Relaxed crystal structures

Zr3Te2 (I4/mmm), relaxed in vdW-DF-cx:
{"group": "I4/mmm", "cell": {"a": 3.727, "c": 17.621}, "sites": [["Zr", "2a", 0, 0, 0], ["Zr", "4e", 0, 0, 0.4], ["Te", "4e", 0, 0, 0.1717]]}

ZrSn2 (Fddd), relaxed in vdW-DF-cx:
{"group": "Fddd", "origin": 2, "cell": {"a": 5.641, "b": 9.55, "c": 9.934}, "sites": [["Zr", "8a", 0.125, 0.125, 0.125], ["Sn", "16f", 0.125, 0.456, 0.125]]}

Pt4Au5 (I4/mmm), relaxed in vdW-DF-cx:
{"group": "I4/mmm", "cell": {"a": 8.552, "c": 3.985}, "sites": [["Pt", "8i", 0.3388, 0, 0], ["Au", "2a", 0, 0, 0], ["Au", "8h", 0.3324, 0.3324, 0]]}

Pt4Au5 (I4/mmm), relaxed in vdW-DF-cx:
{"group": "I4/mmm", "cell": {"a": 2.831, "c": 36.444}, "sites": [["Au", "2a", 0, 0, 0], ["Au", "4e", 0, 0, 0.4418], ["Au", "4e", 0, 0, 0.1162], ["Pt", "4e", 0, 0, 0.3281], ["Pt", "4e", 0, 0, 0.2241]]}

Hg8In (I4/mmm), relaxed in vdW-DF-cx:
{"group": "I4/mmm", "cell": {"a": 10.7, "c": 3.859}, "sites": [["Hg", "8h", 0.3317, 0.3317, 0], ["Hg", "8i", 0.3346, 0, 0], ["In", "2a", 0, 0, 0]]}

Hg8In (C2/m), relaxed in vdW-DF-cx:
{"group": "C2/m", "cell": {"a": 5.902, "b": 9.53, "c": 9.453, "beta": 124.24}, "sites": [["In", "2a", 0, 0, 0], ["Hg", "4g", 0, 0.334, 0], ["Hg", "4i", 0.0026, 0, 0.336], ["Hg", "8j", 0.0039, 0.3326, 0.3352]]}

Hg (R-3m), relaxed in vdW-DF-cx:
{"group": "R-3m", "cell": {"a": 3.522, "c": 6.769}, "sites": [["Hg", "3a", 0, 0, 0]]}

ZrGa3 (I4/mmm), relaxed in vdW-DF-cx:
{"group": "I4/mmm", "cell": {"a": 3.943, "c": 17.398}, "sites": [["Zr", "4e", 0, 0, 0.1185], ["Ga", "4c", 0, 0.5, 0], ["Ga", "4d", 0, 0.5, 0.25], ["Ga", "4e", 0, 0, 0.3763]]}

ZrGa3 (I4/mmm), relaxed in LDA:
{"group": "I4/mmm", "cell": {"a": 3.889, "c": 17.173}, "sites": [["Zr", "4e", 0, 0, 0.1184], ["Ga", "4c", 0, 0.5, 0], ["Ga", "4d", 0, 0.5, 0.25], ["Ga", "4e", 0, 0, 0.3762]]}

TaW8 (I4/mmm), relaxed in vdW-DF-cx:
{"group": "I4/mmm", "cell": {"a": 9.509, "c": 3.17}, "sites": [["Ta", "2a", 0, 0, 0], ["W", "8h", 0.3315, 0.3315, 0], ["W", "8i", 0.3339, 0, 0]]}
